Relaxed structures from a DFT study of the recoil ejection of Br from the surface of Si(111), with one H on each top Si atom, then modified (H replaced by Br: 5.2 per nm²)

They can include metastable forms, forms that only their symmetry keeps from distorting, and reference structures, such as a clean host or a free molecule. Many lattices were held, and may come from another functional. Learned potentials proposed many of the starting structures, and made any amorphous part.

A slab (6 Br, 12 H and 54 Si atoms), relaxed in r2SCAN with the first 27 atoms held:
72
Lattice="11.531 0 0 -5.7655 9.9861 0 0 0 24.8" pbc="T T F"
H 1.922 1.11 2
H 5.765 1.11 2
H 9.609 1.11 2
H 0 4.438 2
H 3.844 4.438 2
H 7.687 4.438 2
H -1.922 7.767 2
H 1.922 7.767 2
H 5.766 7.767 2
Si 1.922 1.11 3.496
Si 5.765 1.11 3.496
Si 9.609 1.11 3.496
Si 0 4.438 3.496
Si 3.844 4.438 3.496
Si 7.687 4.438 3.496
Si -1.922 7.767 3.496
Si 1.922 7.767 3.496
Si 5.766 7.767 3.496
Si 0 0 4.28
Si 3.844 0 4.28
Si 7.687 0 4.28
Si -1.922 3.329 4.28
Si 1.922 3.329 4.28
Si 5.766 3.329 4.28
Si -3.844 6.657 4.28
Si 0 6.657 4.28
Si 3.844 6.657 4.28
Si 0 0 6.623
Si 3.843 0.001 6.632
Si 7.685 0.002 6.633
Si -1.924 3.331 6.633
Si 1.922 3.329 6.623
Si 5.765 3.329 6.632
Si -3.844 6.658 6.632
Si -0.002 6.659 6.633
Si 3.844 6.658 6.623
Si 0.001 2.22 7.404
Si 3.841 2.221 7.413
Si 7.687 2.22 7.428
Si -1.922 5.549 7.428
Si 1.922 5.548 7.404
Si 5.763 5.55 7.413
Si -3.846 8.878 7.413
Si 0 8.877 7.428
Si 3.844 8.877 7.404
Si 0.014 2.211 9.754
Si 3.828 2.228 9.762
Si 7.688 2.219 9.796
Si -1.921 5.548 9.796
Si 1.936 5.54 9.753
Si 5.75 5.557 9.762
Si -3.859 8.886 9.762
Si 0.001 8.876 9.796
Si 3.858 8.869 9.754
Si 5.745 1.121 10.531
Si 9.626 1.1 10.517
Si 0.017 4.429 10.517
Si 7.667 4.45 10.531
Si -1.942 7.779 10.53
Si 1.939 7.758 10.517
Si 1.925 1.108 10.554
Si 3.846 4.437 10.554
Si 5.768 7.766 10.554
H 1.916 1.113 12.044
H 3.838 4.443 12.044
H 5.76 7.771 12.044
Br 9.737 1.038 12.751
Br 5.642 1.183 12.764
Br 0.128 4.367 12.75
Br 7.564 4.511 12.764
Br 2.05 7.695 12.75
Br -2.045 7.84 12.764
